Relaxed point defects in CsYSSe (P21/m)

Each is one defect in a periodic cell, named by the atoms that it adds and removes. Nearby atoms may have rearranged, and its site needn't be the most stable one. Unless it was free, the lattice is the bulk crystal's, which may come from another functional.

One S vacancy (Cs12S11Se12Y12, charge +2), loosely relaxed in r2SCAN:
47
Lattice="-4.8086 0 -8.2068 0 -12.4998 0 -9.6298 0 8.2134" pbc="T T T"
S -5.388 -11.458 -6.757
S -5.422 -7.28 -6.744
S -5.42 -3.13 -6.743
Cs -4.272 -9.353 -4.173
Cs -4.272 -1.064 -4.172
Cs -7.683 -11.456 -4.053
Cs -7.701 -7.288 -4.079
Cs -4.276 -5.208 -4.11
Cs -7.701 -3.124 -4.08
Se -2.894 -11.457 -1.631
Se -10.29 -7.189 -1.642
Se -10.289 -3.224 -1.642
Se -10.155 -11.459 -1.495
Se -3.035 -7.314 -1.53
Se -3.035 -3.101 -1.534
S -6.623 -5.207 -1.414
S -6.658 -9.46 -1.327
S -6.66 -0.957 -1.322
Y -5.181 -11.458 -0.171
Y -9.111 -9.14 -0.172
Y -9.113 -1.274 -0.172
Y -12.678 -11.454 0.018
Y -1.689 -9.346 0.034
Y -12.743 -7.252 0.02
Y -5.479 -7.299 0.007
Y -8.949 -5.206 0.044
Y -1.786 -5.205 0.012
Y -12.744 -3.162 0.019
Y -5.475 -3.117 0.008
Y -1.692 -1.07 0.033
S -7.878 -7.338 1.432
S -7.876 -3.075 1.429
Se -11.344 -9.373 1.552
Se -4.224 -9.425 1.564
Se -11.422 -5.206 1.565
Se -4.232 -5.209 1.586
Se -11.347 -1.039 1.55
Se -4.223 -0.989 1.566
Cs -6.806 -5.202 3.975
Cs -6.699 -9.352 4.105
Cs -6.696 -1.051 4.108
Cs -10.092 -11.453 4.177
Cs -10.183 -7.277 4.18
Cs -10.183 -3.133 4.179
S -8.991 -9.373 6.776
S -9.047 -5.208 6.781
S -8.991 -1.04 6.778

One S vacancy (Cs12S11Se12Y12, charge +1, atomic moments summing to 0.3 μB), relaxed in r2SCAN:
47
Lattice="-4.8086 0 -8.2068 0 -12.4998 0 -9.6298 0 8.2134" pbc="T T T"
S -5.402 -11.456 -6.763
S -5.414 -7.293 -6.761
S -5.415 -3.119 -6.76
Cs -4.282 -9.366 -4.159
Cs -4.283 -1.05 -4.159
Cs -7.71 -11.456 -4.055
Cs -7.717 -7.291 -4.07
Cs -4.285 -5.208 -4.132
Cs -7.717 -3.121 -4.07
Se -2.971 -11.457 -1.598
Se -10.253 -7.26 -1.608
Se -10.252 -3.153 -1.602
Se -10.193 -11.457 -1.535
Se -3.021 -7.3 -1.55
Se -3.021 -3.114 -1.549
S -6.631 -9.412 -1.392
S -6.617 -5.208 -1.426
S -6.63 -1.003 -1.391
Y -5.325 -11.457 -0.097
Y -9.035 -9.254 -0.084
Y -9.035 -1.157 -0.084
Y -12.683 -11.456 0.004
Y -1.729 -9.365 0.02
Y -12.708 -7.277 0.005
Y -5.47 -7.294 -0.001
Y -8.961 -5.206 0.02
Y -1.767 -5.208 0.013
Y -12.708 -3.135 0.008
Y -5.47 -3.119 -0.001
Y -1.729 -1.049 0.021
S -7.845 -7.308 1.441
S -7.846 -3.103 1.437
Se -11.381 -9.381 1.564
Se -4.223 -9.401 1.572
Se -11.422 -5.207 1.564
Se -4.218 -5.207 1.577
Se -11.382 -1.032 1.565
Se -4.223 -1.013 1.572
Cs -6.739 -5.2 4.028
Cs -6.709 -9.382 4.068
Cs -6.709 -1.031 4.072
Cs -10.127 -11.455 4.173
Cs -10.164 -7.281 4.166
Cs -10.166 -3.129 4.165
S -9.014 -9.377 6.774
S -9.03 -5.207 6.782
S -9.014 -1.04 6.773

One Se vacancy (Cs12S12Se11Y12, charge +2), loosely relaxed in r2SCAN:
47
Lattice="-4.8086 0 -8.2068 0 -12.4998 0 -9.6298 0 8.2134" pbc="T T T"
S -5.498 -11.46 -6.842
S -5.363 -7.216 -6.687
S -5.366 -3.206 -6.694
Cs -4.319 -9.385 -4.181
Cs -4.319 -1.04 -4.18
Cs -7.797 -11.459 -4.059
Cs -7.772 -7.284 -4.059
Cs -4.219 -5.214 -4.085
Cs -7.772 -3.136 -4.059
Se -10.27 -11.461 -1.563
Se -2.97 -7.386 -1.566
Se -10.235 -7.281 -1.58
Se -10.234 -3.141 -1.58
Se -2.968 -3.039 -1.563
S -6.59 -5.211 -1.475
S -6.603 -9.434 -1.444
S -6.603 -0.989 -1.443
Y -12.713 -11.46 -0.033
Y -9.029 -9.343 -0.01
Y -12.637 -7.252 -0.024
Y -5.481 -7.297 -0.03
Y -8.929 -5.211 0.005
Y -1.752 -5.216 -0.028
Y -12.634 -3.173 -0.024
Y -5.48 -3.124 -0.029
Y -9.03 -1.077 -0.01
Y -5.757 -11.46 0.151
Y -1.61 -9.168 0.172
Y -1.614 -1.25 0.171
Se -4.166 -9.447 1.44
S -7.813 -7.31 1.416
S -7.813 -3.109 1.415
Se -4.168 -0.974 1.444
S -7.962 -11.459 1.519
Se -4.187 -5.212 1.52
Se -11.46 -9.381 1.567
Se -11.393 -5.213 1.56
Se -11.462 -1.041 1.567
Cs -6.699 -5.211 4.017
Cs -10.191 -11.461 4.131
Cs -6.684 -9.35 4.063
Cs -10.11 -7.279 4.124
Cs -10.109 -3.141 4.124
Cs -6.686 -1.073 4.063
S -9.075 -9.363 6.779
S -9.028 -5.212 6.763
S -9.076 -1.063 6.783

One Se vacancy (Cs12S12Se11Y12, charge +1, atomic moments summing to 0.3 μB), loosely relaxed in r2SCAN:
47
Lattice="-4.8086 0 -8.2068 0 -12.4998 0 -9.6298 0 8.2134" pbc="T T T"
S -5.452 -11.461 -6.789
S -5.409 -7.291 -6.749
S -5.409 -3.13 -6.742
Cs -7.773 -11.459 -4.064
Cs -4.286 -9.413 -4.139
Cs -7.756 -7.293 -4.063
Cs -4.262 -5.218 -4.127
Cs -7.754 -3.128 -4.062
Cs -4.286 -1.008 -4.136
Se -10.253 -11.461 -1.564
Se -10.238 -7.286 -1.574
Se -2.991 -7.343 -1.564
Se -10.24 -3.136 -1.571
Se -2.994 -3.078 -1.571
S -6.605 -5.211 -1.465
S -6.612 -9.411 -1.441
S -6.613 -1.014 -1.442
Y -12.704 -11.46 -0.016
Y -9.005 -9.358 -0.002
Y -12.664 -7.278 -0.013
Y -5.479 -7.294 -0.024
Y -8.947 -5.212 0.006
Y -1.748 -5.209 -0.012
Y -12.666 -3.146 -0.01
Y -5.478 -3.127 -0.026
Y -9.004 -1.064 -0.001
Y -5.591 -11.462 0.062
Y -1.689 -9.305 0.075
Y -1.691 -1.118 0.077
S -7.821 -7.303 1.426
S -7.821 -3.118 1.425
S -7.866 -11.459 1.459
Se -4.191 -9.404 1.505
Se -4.195 -5.21 1.539
Se -4.191 -1.019 1.509
Se -11.44 -9.382 1.575
Se -11.409 -5.212 1.561
Se -11.441 -1.04 1.573
Cs -6.706 -5.212 4.034
Cs -6.699 -9.366 4.061
Cs -10.123 -7.28 4.139
Cs -10.124 -3.139 4.139
Cs -6.701 -1.059 4.061
Cs -10.207 -11.46 4.176
S -9.047 -9.371 6.77
S -9.021 -5.213 6.772
S -9.048 -1.053 6.774

One Y vacancy (Cs12S12Se12Y11, charge -3), loosely relaxed in r2SCAN:
47
Lattice="-4.8086 0 -8.2068 0 -12.4998 0 -9.6298 0 8.2134" pbc="T T T"
S -5.621 -11.457 -6.729
S -5.435 -7.29 -6.738
S -5.436 -3.126 -6.738
Cs -4.221 -9.436 -4.275
Cs -4.222 -0.987 -4.272
Cs -4.275 -5.212 -4.179
Cs -7.687 -11.455 -4.059
Cs -7.71 -7.34 -4.052
Cs -7.709 -3.073 -4.05
Se -10.072 -11.453 -1.606
Se -3.054 -11.458 -1.592
Se -10.211 -7.289 -1.588
Se -3.059 -7.268 -1.568
Se -10.208 -3.13 -1.59
Se -3.06 -3.148 -1.567
S -6.622 -5.209 -1.458
S -6.58 -9.357 -1.429
S -6.58 -1.06 -1.429
Y -5.478 -11.457 0.006
Y -9.033 -9.423 0.033
Y -1.681 -9.422 -0.019
Y -12.694 -7.396 -0.011
Y -5.472 -7.301 0
Y -8.975 -5.208 0.023
Y -1.734 -5.209 -0.007
Y -5.473 -3.114 0.001
Y -12.693 -3.018 -0.009
Y -9.035 -0.99 0.031
Y -1.679 -0.995 -0.017
S -7.796 -7.258 1.447
S -7.798 -3.155 1.447
S -7.801 -11.456 1.485
Se -11.452 -5.209 1.488
Se -4.249 -9.353 1.583
Se -11.311 -9.236 1.647
Se -4.187 -5.207 1.602
Se -11.314 -1.174 1.646
Se -4.251 -1.063 1.583
Cs -10.148 -7.135 4.148
Cs -6.71 -5.207 4.079
Cs -10.144 -11.458 4.18
Cs -6.767 -9.425 4.168
Cs -10.154 -3.281 4.151
Cs -6.766 -0.991 4.171
S -9.163 -9.164 6.649
S -9.167 -1.255 6.64
S -9.003 -5.21 6.837

One Y vacancy (Cs12S12Se12Y11, charge -2, atomic moments summing to 0.6 μB), relaxed in r2SCAN:
47
Lattice="-4.8086 0 -8.2068 0 -12.4998 0 -9.6298 0 8.2134" pbc="T T T"
S -5.43 -3.134 -6.751
S -5.629 -11.46 -6.684
S -5.427 -7.283 -6.749
Cs -4.241 -9.425 -4.248
Cs -4.286 -5.209 -4.169
Cs -4.248 -0.997 -4.244
Cs -7.75 -11.455 -4.063
Cs -7.711 -7.328 -4.061
Cs -7.711 -3.083 -4.061
Se -3.047 -11.458 -1.586
Se -10.208 -7.282 -1.59
Se -3.051 -7.28 -1.567
Se -10.211 -3.129 -1.59
Se -3.057 -3.137 -1.567
Se -10.113 -11.453 -1.538
S -6.615 -5.207 -1.459
S -6.579 -9.365 -1.442
S -6.582 -1.049 -1.443
Y -12.724 -7.363 -0.054
Y -12.735 -3.055 -0.065
Y -5.465 -11.457 0.008
Y -8.967 -9.389 0.021
Y -1.684 -9.425 0
Y -5.465 -7.298 -0.004
Y -8.954 -5.207 0.005
Y -1.761 -5.209 0.002
Y -5.467 -3.114 -0.003
Y -8.969 -1.02 0.021
Y -1.683 -0.997 -0.006
S -7.802 -11.454 1.48
S -7.8 -7.262 1.454
Se -11.439 -5.208 1.517
S -7.805 -3.146 1.454
Se -4.245 -9.355 1.578
Se -11.306 -9.214 1.622
Se -4.196 -5.207 1.593
Se -11.312 -1.212 1.625
Se -4.244 -1.059 1.577
Cs -6.698 -5.207 4.066
Cs -10.129 -11.452 4.216
Cs -6.755 -9.411 4.154
Cs -10.151 -7.158 4.176
Cs -10.151 -3.261 4.179
Cs -6.755 -1.002 4.154
S -9.155 -1.241 6.648
S -9.149 -9.183 6.661
S -9.025 -5.214 6.799

One interstitial S atom (Cs12S13Se12Y12, charge -2), loosely relaxed in r2SCAN:
49
Lattice="-4.8086 0 -8.2068 0 -12.4998 0 -9.6298 0 8.2134" pbc="T T T"
S -5.375 -11.438 -6.785
S -5.376 -7.317 -6.782
S -5.36 -3.132 -6.789
Cs -8.369 -3.14 -4.317
Cs -4.107 -5.484 -4.182
Cs -4.08 -0.761 -4.185
Cs -7.704 -11.597 -4.108
Cs -4.336 -9.379 -4.116
Cs -7.708 -7.169 -4.102
S -5.65 -3.112 -3.121
Se -10.24 -11.441 -1.577
Se -10.241 -7.311 -1.573
Se -2.695 -3.129 -1.599
Se -2.981 -11.398 -1.521
Se -2.982 -7.36 -1.528
Se -10.275 -3.129 -1.518
S -6.645 -9.378 -1.446
S -6.757 -5.524 -1.372
S -6.759 -0.727 -1.361
Y -5.5 -3.126 -0.574
Y -12.672 -11.463 -0.022
Y -5.483 -11.415 0.028
Y -8.973 -9.378 0.024
Y -1.735 -9.376 0.031
Y -12.676 -7.299 -0.02
Y -5.483 -7.337 0.022
Y -8.946 -5.23 0.026
Y -1.711 -5.183 0.005
Y -12.695 -3.124 -0.001
Y -1.706 -1.078 0.008
Y -8.95 -1.021 0.027
S -7.769 -3.123 1.34
Se -4.23 -5.213 1.371
Se -4.231 -1.049 1.371
S -7.866 -11.398 1.539
S -7.864 -7.352 1.533
Se -11.402 -5.221 1.542
Se -11.395 -1.032 1.546
Se -11.44 -9.38 1.587
Se -4.174 -9.375 1.651
Cs -6.671 -5.22 3.995
Cs -6.671 -1.038 3.998
Cs -6.684 -9.376 4.088
Cs -10.066 -3.126 4.082
Cs -10.174 -11.454 4.173
Cs -10.171 -7.297 4.173
S -8.963 -5.24 6.733
S -8.967 -1.015 6.727
S -9.008 -9.383 6.756

One interstitial S atom (Cs12S13Se12Y12, charge -1, atomic moments summing to 0.6 μB), loosely relaxed in r2SCAN:
49
Lattice="-4.8086 0 -8.2068 0 -12.4998 0 -9.6298 0 8.2134" pbc="T T T"
S -5.377 -11.445 -6.773
S -5.379 -7.314 -6.814
S -5.39 -3.13 -6.768
Cs -8.395 -2.987 -4.367
Cs -3.978 -5.536 -4.271
Cs -7.723 -11.473 -4.089
Cs -4.311 -9.417 -4.148
Cs -7.667 -7.135 -4.109
Cs -4.314 -1.089 -4.133
S -5.886 -3.631 -2.818
Se -10.23 -11.431 -1.571
Se -2.989 -11.436 -1.592
Se -10.223 -7.28 -1.59
Se -2.772 -3.096 -1.589
S -6.63 -9.342 -1.476
Se -2.974 -7.345 -1.545
Se -10.265 -3.103 -1.529
S -6.722 -5.499 -1.357
S -6.695 -0.796 -1.423
Y -5.479 -3.102 -0.311
Y -12.666 -11.456 -0.005
Y -5.479 -11.385 -0.035
Y -1.721 -9.392 -0.006
Y -8.958 -9.348 0.003
Y -5.429 -7.36 0.027
Y -12.668 -7.289 -0.046
Y -8.969 -5.196 0.024
Y -1.702 -5.186 -0.015
Y -12.696 -3.101 -0.006
Y -8.948 -0.999 0.007
Y -1.697 -1.042 -0.014
Se -4.215 -5.2 1.412
S -7.766 -3.098 1.373
Se -4.225 -0.961 1.367
S -7.84 -11.395 1.478
S -7.831 -7.311 1.49
Se -11.373 -5.194 1.513
Se -4.154 -9.368 1.615
Se -11.421 -9.349 1.566
Se -11.412 -1.028 1.576
Cs -6.677 -5.207 4.016
Cs -6.707 -0.98 4.017
Cs -10.167 -11.446 4.147
Cs -6.668 -9.364 4.065
Cs -10.072 -3.106 4.111
Cs -10.126 -7.298 4.157
S -8.993 -9.381 6.749
S -8.971 -5.211 6.728
S -8.963 -1.007 6.734

One interstitial Se atom (Cs12S12Se13Y12, charge -2), loosely relaxed in r2SCAN:
49
Lattice="-4.8086 0 -8.2068 0 -12.4998 0 -9.6298 0 8.2134" pbc="T T T"
S -5.475 -11.425 -6.75
S -5.435 -7.29 -6.778
S -5.473 -3.156 -6.751
Cs -4.268 -9.355 -4.201
Cs -4.269 -5.235 -4.207
Cs -7.769 -7.292 -4.119
Cs -4.352 -1.043 -4.114
Cs -7.731 -11.416 -4.03
Cs -7.736 -3.154 -4.034
Se -10.28 -7.292 -1.699
Se -3.047 -11.441 -1.564
S -6.573 -9.312 -1.558
Se -2.999 -7.29 -1.617
S -6.567 -5.279 -1.573
Se -3.052 -3.143 -1.561
Se -10.201 -11.442 -1.375
Se -10.205 -3.13 -1.389
S -6.681 -1.038 -1.388
Y -5.496 -11.444 -0.055
Y -8.958 -9.313 -0.053
Y -12.718 -7.295 -0.073
Y -5.465 -7.291 -0.051
Y -8.958 -5.267 -0.068
Y -5.497 -3.138 -0.063
Y -12.73 -11.489 -0.028
Y -1.765 -9.367 -0.003
Y -1.765 -5.214 -0.002
Y -12.735 -3.09 -0.034
Y -1.746 -1.041 -0.025
Y -8.929 -1.049 0.531
S -7.702 -11.156 1.32
S -7.697 -3.439 1.3
S -7.791 -7.285 1.425
Se -4.206 -9.363 1.546
Se -11.464 -9.294 1.494
Se -11.462 -5.289 1.477
Se -4.206 -5.217 1.544
Se -4.159 -1.042 1.483
Se -11.711 -1.041 1.571
Se -8.7 -1.077 3.237
Cs -6.753 -9.549 4.072
Cs -10.084 -7.295 4.083
Cs -6.764 -5.003 4.076
Cs -10.387 -11.137 4.164
Cs -10.424 -3.473 4.167
Cs -5.873 -1.018 4.34
S -9.071 -9.363 6.753
S -9.069 -5.224 6.755
S -9.085 -1.037 6.798

One interstitial Se atom (Cs12S12Se13Y12, charge -1, atomic moments summing to 0.6 μB), loosely relaxed in r2SCAN:
49
Lattice="-4.8086 0 -8.2068 0 -12.4998 0 -9.6298 0 8.2134" pbc="T T T"
S -5.471 -11.416 -6.765
S -5.453 -7.294 -6.769
S -5.465 -3.127 -6.756
Cs -4.269 -9.345 -4.165
Cs -4.325 -5.236 -4.192
Cs -7.791 -7.272 -4.095
Cs -7.725 -3.146 -4.059
Cs -4.356 -1.026 -4.141
Cs -7.674 -11.335 -4.043
Se -10.307 -7.298 -1.662
Se -3.029 -11.439 -1.595
Se -3.016 -7.257 -1.598
S -6.601 -9.3 -1.495
S -6.605 -5.239 -1.538
Se -3.072 -3.112 -1.536
Se -10.209 -11.36 -1.366
Se -10.235 -3.116 -1.434
S -6.683 -1.011 -1.408
Y -9.028 -5.301 -0.089
Y -5.47 -3.115 -0.064
Y -12.726 -11.46 0
Y -5.497 -11.411 -0.035
Y -1.781 -9.36 -0.02
Y -8.963 -9.293 0.018
Y -12.734 -7.313 -0.032
Y -5.479 -7.252 -0.033
Y -1.779 -5.208 0.026
Y -12.746 -3.1 -0.022
Y -1.741 -1.021 -0.023
Y -8.951 -1.016 0.3
S -7.744 -3.431 1.25
S -7.75 -11.211 1.398
S -7.81 -7.254 1.448
Se -4.218 -9.347 1.547
Se -11.475 -5.272 1.492
Se -4.172 -1.018 1.48
Se -11.463 -9.333 1.576
Se -4.227 -5.186 1.568
Se -11.638 -1.033 1.57
Se -8.43 -1.582 2.944
Cs -10.147 -11.477 4.123
Cs -6.728 -9.408 4.06
Cs -10.117 -7.332 4.123
Cs -6.807 -4.986 4.066
Cs -10.542 -3.507 4.239
Cs -5.835 -0.836 4.393
S -9.073 -9.379 6.752
S -9.078 -5.227 6.783
S -9.049 -1.033 6.759

One interstitial Cs atom (Cs13S12Se12Y12, charge +1), loosely relaxed in r2SCAN:
49
Lattice="-4.8086 0 -8.2068 0 -12.4998 0 -9.6298 0 8.2134" pbc="T T T"
S -5.422 -11.431 -6.792
S -5.416 -7.322 -6.788
S -5.418 -3.13 -6.845
Cs -3.06 -3.133 -4.749
Cs -4.222 -9.382 -4.206
Cs -7.919 -11.367 -4.083
Cs -7.923 -7.39 -4.086
Cs -7.681 -3.127 -4.103
Cs -4.689 -5.825 -3.947
Cs -4.681 -0.441 -3.949
Se -10.24 -11.437 -1.567
Se -10.239 -7.323 -1.569
Se -10.22 -3.127 -1.637
Se -2.992 -11.429 -1.541
S -6.584 -9.38 -1.484
Se -2.995 -7.329 -1.545
Se -3.012 -3.129 -1.527
S -6.63 -5.221 -1.431
S -6.63 -1.04 -1.435
Y -12.653 -3.129 -0.144
Y -5.484 -11.454 0.004
Y -12.687 -11.428 -0.03
Y -8.953 -9.379 -0.008
Y -1.735 -9.375 0.007
Y -12.688 -7.331 -0.034
Y -5.481 -7.306 0.005
Y -8.954 -5.224 -0.02
Y -1.735 -5.233 -0.014
Y -5.461 -3.127 -0.009
Y -8.951 -1.034 -0.018
Y -1.731 -1.027 -0.01
S -7.828 -11.458 1.432
S -7.827 -7.297 1.429
S -7.801 -3.129 1.406
Se -4.239 -9.382 1.542
Se -11.381 -5.272 1.492
Se -4.169 -5.215 1.542
Se -11.378 -0.988 1.495
Se -4.167 -1.04 1.542
Se -11.406 -9.378 1.552
Cs -6.564 -5.33 4.005
Cs -6.561 -0.928 4.005
Cs -10.148 -11.474 4.131
Cs -6.775 -9.381 4.054
Cs -10.15 -7.283 4.133
Cs -9.516 -3.121 4.259
S -9.029 -9.381 6.739
S -8.995 -5.243 6.742
S -8.994 -1.014 6.744

One interstitial Y atom (Cs12S12Se12Y13, charge +3), loosely relaxed in r2SCAN:
49
Lattice="-4.8086 0 -8.2068 0 -12.4998 0 -9.6298 0 8.2134" pbc="T T T"
S -5.404 -11.432 -6.793
S -5.402 -7.317 -6.792
S -5.525 -3.128 -6.722
Cs -4.262 -9.379 -4.173
Cs -7.694 -11.408 -4.129
Cs -7.693 -7.344 -4.129
Cs -4.33 -5.223 -4.137
Cs -7.818 -3.127 -4.057
Cs -4.337 -1.032 -4.136
Se -2.991 -11.466 -1.597
Se -10.258 -11.41 -1.636
Se -10.257 -7.342 -1.634
Se -2.991 -7.288 -1.599
S -6.598 -9.378 -1.47
S -6.523 -5.219 -1.508
Se -3.022 -3.127 -1.528
S -6.522 -1.037 -1.508
Se -10.25 -3.122 -1.274
Y -8.755 -5.537 -0.236
Y -8.755 -0.714 -0.241
Y -12.752 -11.358 -0.054
Y -12.752 -7.396 -0.053
Y -13.081 -3.126 -0.081
Y -5.393 -11.404 -0.049
Y -8.938 -9.376 -0.031
Y -1.768 -9.376 -0.018
Y -5.391 -7.351 -0.049
Y -5.36 -3.128 -0.035
Y -1.831 -5.283 0.06
Y -1.829 -0.972 0.061
S -7.791 -11.43 1.414
S -7.789 -7.324 1.412
Y -10.179 -3.124 1.446
Se -11.413 -9.376 1.506
Se -4.184 -9.378 1.539
S -7.688 -3.129 1.477
Se -11.509 -5.343 1.597
Se -4.244 -5.228 1.572
Se -4.244 -1.026 1.572
Se -11.515 -0.908 1.608
Cs -6.685 -9.373 3.987
Cs -10.134 -11.396 4.131
Cs -10.135 -7.35 4.134
Cs -6.685 -5.227 4.076
Cs -6.689 -1.024 4.074
Cs -10.214 -3.118 4.601
S -9.042 -9.378 6.707
S -9.067 -5.247 6.775
S -9.065 -1.005 6.777

One interstitial Y atom (Cs12S12Se12Y13, charge +2, atomic moments summing to 0.7 μB), relaxed in r2SCAN:
49
Lattice="-4.8086 0 -8.2068 0 -12.4998 0 -9.6298 0 8.2134" pbc="T T T"
S -5.405 -11.441 -6.79
S -5.422 -7.322 -6.794
S -5.505 -3.118 -6.735
Cs -4.262 -9.368 -4.174
Cs -4.321 -1.045 -4.151
Cs -7.694 -11.411 -4.126
Cs -7.711 -7.337 -4.108
Cs -4.36 -5.225 -4.133
Cs -7.82 -3.126 -4.052
Se -3.003 -11.468 -1.601
Se -10.261 -11.376 -1.65
Se -10.287 -7.372 -1.645
Se -2.992 -7.288 -1.599
S -6.597 -9.375 -1.473
S -6.501 -5.202 -1.517
Se -3.017 -3.128 -1.534
S -6.559 -1.039 -1.5
Se -10.24 -3.115 -1.289
Y -8.799 -5.485 -0.237
Y -8.841 -0.728 -0.227
Y -12.749 -7.397 -0.06
Y -13.006 -3.109 -0.076
Y -12.739 -11.37 -0.049
Y -5.42 -11.422 -0.047
Y -1.77 -9.378 -0.021
Y -8.937 -9.347 -0.031
Y -5.42 -7.324 -0.049
Y -5.379 -3.129 -0.04
Y -1.823 -0.984 0.05
Y -1.814 -5.271 0.051
S -7.807 -11.423 1.406
S -7.789 -7.319 1.423
Se -11.414 -9.382 1.515
Se -4.194 -9.378 1.532
Y -10.092 -3.239 1.521
S -7.593 -3.12 1.521
Se -11.595 -5.373 1.612
Se -4.218 -5.23 1.569
Se -4.225 -1.017 1.567
Se -11.465 -0.943 1.552
Cs -6.706 -9.37 3.973
Cs -10.144 -11.413 4.119
Cs -10.127 -7.332 4.128
Cs -6.661 -5.22 4.085
Cs -6.677 -1.007 4.07
Cs -10.217 -3.094 4.63
S -9.053 -9.392 6.698
S -9.052 -5.235 6.776
S -9.067 -0.996 6.774

S in place of one Cs atom (Cs11S13Se12Y12, charge +1), loosely relaxed in r2SCAN:
48
Lattice="-4.8086 0 -8.2068 0 -12.4998 0 -9.6298 0 8.2134" pbc="T T T"
S -5.376 -11.431 -6.746
S -5.326 -7.207 -6.699
S -5.359 -3.112 -6.745
Cs -4.127 -9.381 -4.167
Cs -4.157 -0.991 -4.156
Cs -7.735 -11.455 -4.083
Cs -7.735 -7.35 -4.118
Cs -4.224 -5.184 -4.087
Cs -7.755 -3.141 -4.073
Se -10.258 -11.429 -1.627
Se -2.662 -11.392 -1.601
Se -10.215 -7.28 -1.634
Se -10.296 -3.131 -1.626
S -6.543 -9.42 -1.512
Se -2.941 -7.284 -1.549
S -6.577 -5.224 -1.494
Se -2.968 -3.072 -1.504
S -6.597 -1.058 -1.495
Y -8.946 -9.357 -0.071
Y -5.43 -7.317 -0.056
Y -8.916 -5.225 -0.057
Y -9.03 -1.044 -0.077
Y -5.671 -11.504 0.027
Y -12.622 -7.272 -0.027
Y -1.727 -5.196 0.015
Y -5.484 -3.149 -0.031
Y -12.593 -11.272 0.067
Y -1.589 -9.23 0.111
Y -12.601 -3.292 0.063
Y -1.801 -1.099 0.191
S -7.899 -11.475 1.379
Se -4.16 -9.48 1.426
S -7.79 -7.3 1.359
S -7.851 -3.106 1.364
Se -11.504 -1.048 1.409
Se -4.197 -5.23 1.536
Se -11.319 -9.302 1.556
Se -11.351 -5.224 1.583
Se -4.265 -1.029 1.568
Cs -6.842 -9.46 3.999
Cs -6.745 -5.211 3.984
Cs -6.881 -0.941 4.003
Cs -10.16 -3.066 4.09
Cs -10.085 -7.392 4.172
S -10.632 -12.4 5.433
S -9.19 -0.723 6.695
S -8.975 -9.311 6.817
S -9.008 -5.177 6.76

S in place of one Cs atom (Cs11S13Se12Y12, charge +3), loosely relaxed in r2SCAN:
48
Lattice="-4.8086 0 -8.2068 0 -12.4998 0 -9.6298 0 8.2134" pbc="T T T"
S -5.475 -11.471 -6.881
S -5.39 -3.137 -6.677
S -5.381 -7.232 -6.601
Cs -7.797 -11.419 -4.066
Cs -4.186 -9.493 -4.064
Cs -4.321 -1.051 -4.106
Cs -7.827 -7.305 -4.013
Cs -4.316 -5.225 -4.003
Cs -7.882 -3.086 -3.995
Se -10.289 -11.433 -1.544
Se -2.991 -7.34 -1.495
Se -10.296 -7.246 -1.5
Se -2.996 -3.128 -1.495
S -6.561 -0.966 -1.457
S -6.59 -9.384 -1.45
S -6.654 -5.181 -1.426
Se -10.412 -2.997 -1.426
Y -12.72 -11.254 -0.054
Y -8.886 -0.994 -0.06
Y -8.966 -9.318 -0.034
Y -5.504 -7.273 0.014
Y -8.956 -5.179 0.049
Y -5.502 -3.122 0.007
Y -5.698 -11.401 0.122
Y -12.682 -7.244 0.062
Y -1.832 -5.231 0.08
Y -12.747 -3.37 0.064
Y -1.654 -9.156 0.218
Y -1.755 -1.223 0.185
S -7.911 -11.418 1.428
S -7.85 -7.263 1.441
S -7.846 -3.061 1.428
Se -4.198 -9.42 1.495
Se -4.206 -0.952 1.483
Se -11.372 -9.431 1.641
Se -4.242 -5.189 1.591
Se -11.445 -5.195 1.658
Se -11.309 -0.828 1.725
S -10.866 -11.735 3.313
Cs -6.83 -0.927 4.014
Cs -6.876 -9.411 4.081
Cs -6.731 -5.178 4.076
Cs -10.145 -7.358 4.209
Cs -10.116 -3.165 4.199
Se -10.812 -12.325 5.539
S -9.087 -0.922 6.685
S -9.065 -5.235 6.84
S -9.054 -9.245 6.877

S in place of one Cs atom (Cs11S13Se12Y12, charge -1), relaxed in r2SCAN:
48
Lattice="-4.8086 0 -8.2068 0 -12.4998 0 -9.6298 0 8.2134" pbc="T T T"
S -5.372 -11.497 -6.723
S -5.416 -7.269 -6.682
S -5.375 -3.122 -6.718
Cs -7.691 -11.496 -4.071
Cs -4.218 -9.374 -4.1
Cs -4.271 -5.196 -4.099
Cs -7.666 -3.116 -4.06
Cs -3.934 -0.837 -4.14
Cs -7.789 -7.335 -4.025
Se -10.225 -11.486 -1.632
Se -10.228 -3.195 -1.635
S -6.54 -9.396 -1.466
Se -10.293 -7.388 -1.518
Se -2.993 -7.292 -1.483
Se -2.991 -3.14 -1.533
S -6.529 -1.088 -1.496
Se -2.964 -11.449 -1.449
S -6.597 -5.252 -1.435
Y -12.709 -11.571 -0.058
Y -8.861 -9.455 -0.054
Y -8.936 -1.079 -0.078
Y -5.419 -11.501 -0.005
Y -5.455 -7.324 0.031
Y -8.967 -5.26 -0.012
Y -12.669 -3.128 -0.01
Y -5.466 -3.147 -0.008
Y -1.738 -1.047 0.047
Y -1.724 -9.403 0.068
Y -12.733 -7.225 0.051
Y -1.747 -5.198 0.07
S -7.796 -11.531 1.315
S -7.836 -7.34 1.422
S -7.831 -3.17 1.406
Se -11.347 -1.09 1.453
Se -11.307 -9.559 1.572
Se -4.238 -9.399 1.634
Se -11.396 -5.208 1.601
Se -4.211 -5.219 1.6
Se -4.218 -1.09 1.602
S -10.808 -10.415 3.578
Cs -6.875 -0.985 4.018
Cs -7.122 -9.596 4.053
Cs -6.74 -5.297 4.056
Cs -10.147 -2.998 4.135
Cs -10.169 -7.267 4.199
S -9.029 -5.233 6.807
S -9.045 -1.105 6.785
S -8.963 -9.354 6.952
